Relaxed structures from a DFT study of the aqueous cleavage of the Si-N bond of Si(NH2)2(OH)-NHSiH3 (a cluster model of silicon nitride) by H2F3⁻; 3 further explicit waters

They can include metastable forms and fragments. Learned potentials proposed many of the starting structures.

The reactants' complex (3 F, 17 H, 3 N, 4 O and 2 Si atoms, charge -1, singlet), relaxed in B3LYP-D4 in a continuum of water:
29
pbc="F F F"
N 0.489 0.037 0.801
Si -0.458 1.108 -0.337
N 0.747 1.972 -1.186
O -1.308 0.103 -1.273
N -1.491 2.081 0.599
Si -1.407 3.771 0.998
F -1.514 -1.452 2.015
F 1.914 -1.837 -0.532
F -1.435 -3.376 0.775
O 2.686 0.033 -2.255
O 1.29 -3.805 1.168
O -0.462 -2.362 -1.551
H 1.099 -0.668 0.301
H -0.172 -0.511 1.393
H 1.381 2.569 -0.651
H 0.451 2.474 -2.025
H -1.497 -2.38 1.427
H -2.315 1.601 0.97
H -1.99 3.97 2.347
H 0.011 4.198 0.987
H -2.157 4.625 0.039
H -0.884 -2.801 -0.778
H 1.096 0.568 1.437
H 2.467 -0.717 -1.649
H 2.063 0.735 -1.964
H 1.598 -3.094 0.556
H 0.315 -3.761 1.088
H 0.479 -2.238 -1.261
H -0.995 -0.845 -1.438

The products' complex (3 F, 17 H, 3 N, 4 O and 2 Si atoms, charge -1, singlet), relaxed in B3LYP-D4 in a continuum of water:
29
pbc="F F F"
N -0.226 -1.075 1.861
Si -0.426 0.768 1.249
N 0.769 1.264 2.391
O -0.087 0.227 -0.284
N -0.279 1.921 -2.479
Si -1.919 1.726 -3.036
F -0.675 2.373 0.737
F 2.282 -2.184 1.271
F -2.016 0.646 1.687
O 1.045 -2.181 -1.006
O -1.335 -3.242 -0.083
O 3.283 0.232 1.221
H -0.469 -1.185 2.849
H -0.84 -1.713 1.337
H -2.023 -2.912 -0.68
H 0.989 0.7 3.21
H -0.125 0.896 -1.024
H -0.032 2.853 -2.137
H -2.821 2.085 -1.915
H -2.279 2.563 -4.213
H -2.097 0.301 -3.403
H 0.861 2.254 2.602
H 0.451 1.619 -3.128
H 0.656 -1.284 -0.889
H 1.594 -2.272 -0.175
H 0.737 -1.454 1.733
H -0.484 -2.936 -0.488
H 2.504 0.723 1.564
H 2.962 -0.711 1.226

An intermediate (3 F, 17 H, 3 N, 4 O and 2 Si atoms, charge -1, singlet), relaxed in B3LYP-D4 in a continuum of water:
29
pbc="F F F"
N 1.213 1.218 -0.413
Si -0.247 0.078 -1.146
N -0.389 -0.718 0.646
O -1.405 1.27 -0.605
N -1.489 -1.025 -1.8
Si -3.176 -0.773 -1.808
F 1.01 -1.072 -1.469
F 1.057 0.946 2.393
F 0.083 0.895 -2.615
O -1.116 2.414 1.912
O 2.986 -0.739 2.559
O 3.287 -1.72 -0.026
H 1.054 2.192 -0.682
H -1.286 2.056 1.01
H 0.116 -0.221 1.403
H -0.049 -1.683 0.631
H 2.472 -1.492 -0.512
H 1.294 1.206 0.619
H -3.628 0.453 -2.53
H -3.821 -1.932 -2.49
H -3.78 -0.683 -0.446
H -1.372 -0.761 0.923
H -1.155 -1.857 -2.281
H -0.303 1.927 2.189
H 2.702 -1.434 3.171
H 2.125 0.953 -0.793
H 2.23 -0.081 2.538
H 3.144 -1.38 0.888
H -1.557 1.962 -1.263

An intermediate (3 F, 17 H, 3 N, 4 O and 2 Si atoms, charge -1, singlet), relaxed in B3LYP-D4 in a continuum of water:
29
pbc="F F F"
N 0.822 1.132 -0.197
Si -0.78 0.447 -0.8
N -0.894 -0.503 0.889
O -2.124 1.315 -0.314
N -0.787 -1.018 -1.692
Si -0.645 -1.196 -3.411
F 2.659 -0.757 0.066
F 0.39 1.435 2.49
F -0.612 1.365 -2.237
O -1.912 2.671 2.217
O 1.067 -2.684 0.684
O 2.658 0.047 2.631
H 1.161 1.907 -0.774
H -2.142 2.27 1.357
H -0.621 0.107 1.681
H -0.266 -1.329 0.921
H 2.723 -0.272 1.699
H 0.746 1.459 0.794
H 0.635 -0.664 -3.945
H -0.693 -2.654 -3.691
H -1.752 -0.546 -4.156
H -1.845 -0.839 1.069
H -0.853 -1.896 -1.18
H -1.028 2.261 2.409
H 1.737 -1.981 0.437
H 1.584 0.387 -0.178
H 1.363 -3.026 1.54
H 1.821 0.573 2.641
H -2.41 1.989 -0.949

An intermediate (3 F, 17 H, 3 N, 4 O and 2 Si atoms, charge -1, singlet), relaxed in B3LYP-D4 in a continuum of water:
29
pbc="F F F"
N -0.495 -0.459 1.254
Si -0.992 0.067 -0.59
N 0.452 -0.695 -1.188
O -0.855 1.66 -0.039
N -2.525 -0.73 -0.419
Si -3.772 -0.808 -1.609
F -1.425 0.597 -2.176
F 3.195 1.563 1.38
F 2.285 -0.376 2.165
O 0.822 2.942 1.764
O 2.252 -2.608 0.641
O 2.545 1.251 -1.303
H -1.086 0.013 1.944
H -0.611 -1.465 1.411
H 0.446 -0.961 -2.171
H 0.925 -1.415 -0.639
H -2.735 -1.219 0.45
H 1.804 0.595 -1.244
H -4.33 0.52 -1.978
H -4.88 -1.612 -1.024
H -3.352 -1.475 -2.869
H 2.762 0.582 1.781
H 0.482 -0.247 1.51
H 1.694 2.516 1.639
H 0.23 2.466 1.139
H 2.338 -1.795 1.186
H -1.033 2.316 -0.729
H 3.048 -2.62 0.09
H 2.812 1.398 -0.374

An intermediate (3 F, 17 H, 3 N, 4 O and 2 Si atoms, charge -1, singlet), relaxed in B3LYP-D4 in a continuum of water:
29
pbc="F F F"
N 1.185 1.619 0.076
Si 1.228 0.098 -1.139
N 1.446 -1.076 0.355
O 1.222 -1.274 -2.172
N -0.707 -0.054 -0.865
Si -1.773 0.393 -2.23
F 2.913 0.329 -1.211
F -0.881 -2.565 0.098
F 0.958 1.199 -2.411
O -1.768 1.418 1.504
O 0.426 0.45 2.492
O -1.093 -1.815 2.625
H 2.096 2.085 0.083
H 0.501 2.327 -0.206
H 1.259 -0.616 1.272
H 2.39 -1.468 0.377
H 1.302 -1.045 -3.107
H -0.883 -1.058 -0.592
H -1.803 1.864 -2.352
H -1.307 -0.255 -3.47
H -3.131 -0.098 -1.895
H 0.768 -1.859 0.286
H -1.04 0.48 -0.039
H -2.499 0.859 1.804
H -0.948 1.067 1.996
H 0.962 1.343 1.066
H -1.051 -2.127 1.683
H 0.76 0.772 3.34
H -0.531 -0.993 2.632

An intermediate (3 F, 17 H, 3 N, 4 O and 2 Si atoms, charge -1, singlet), relaxed in B3LYP-D4 in a continuum of water:
29
pbc="F F F"
N 0.006 -0.921 1.247
Si -0.729 0.878 1.019
N 0.645 1.515 2.027
O -1.892 0.139 -0.088
N 0.416 1.162 -0.591
Si -0.418 1.259 -2.174
F -1.741 0.581 2.368
F 2.108 -1.014 -0.59
F -1.412 2.423 0.747
O 0.71 -2.837 -1.885
O -1.986 -2.281 -1.236
O 3.143 0.444 1.426
H 0.349 -1.046 2.203
H -0.699 -1.644 1.089
H -1.982 -1.386 -0.799
H 0.489 1.349 3.023
H -2.736 0.609 -0.112
H 1.131 0.401 -0.65
H 0.553 1.895 -3.104
H -0.71 -0.097 -2.666
H -1.615 2.116 -2.105
H 0.748 2.527 1.936
H 0.963 2.014 -0.431
H -0.221 -2.642 -1.643
H 1.246 -2.151 -1.412
H 0.805 -1.124 0.618
H -2.327 -2.887 -0.562
H 2.259 0.854 1.676
H 2.9 -0.136 0.668

An intermediate (3 F, 17 H, 3 N, 4 O and 2 Si atoms, charge -1, singlet), relaxed in B3LYP-D4 in a continuum of water:
29
pbc="F F F"
N -1.28 -1.732 0.228
Si 0.456 -0.905 0.005
N 2.301 -0.22 -0.018
O 0.008 0.005 -1.291
N -0.066 0.578 1.259
Si 0.47 0.53 2.963
F 0.999 -2.274 -0.853
F -2.767 0.353 1.213
F 0.909 -1.72 1.473
O 0.225 -0.957 -3.677
O -2.459 1.021 -1.349
O 0.868 2.444 -1.385
H -1.25 -2.56 0.828
H -1.638 -2.031 -0.683
H 2.376 0.791 0.131
H 2.914 -0.672 0.666
H 0.145 -0.592 -2.725
H 0.21 1.457 0.807
H 0.115 1.836 3.576
H 1.937 0.365 3.024
H -0.251 -0.544 3.67
H 2.702 -0.396 -0.943
H -1.119 0.608 1.254
H -0.169 -0.274 -4.238
H -1.532 0.638 -1.38
H -1.983 -1.073 0.627
H -2.713 0.849 -0.41
H 0.072 2.993 -1.402
H 0.521 1.484 -1.372
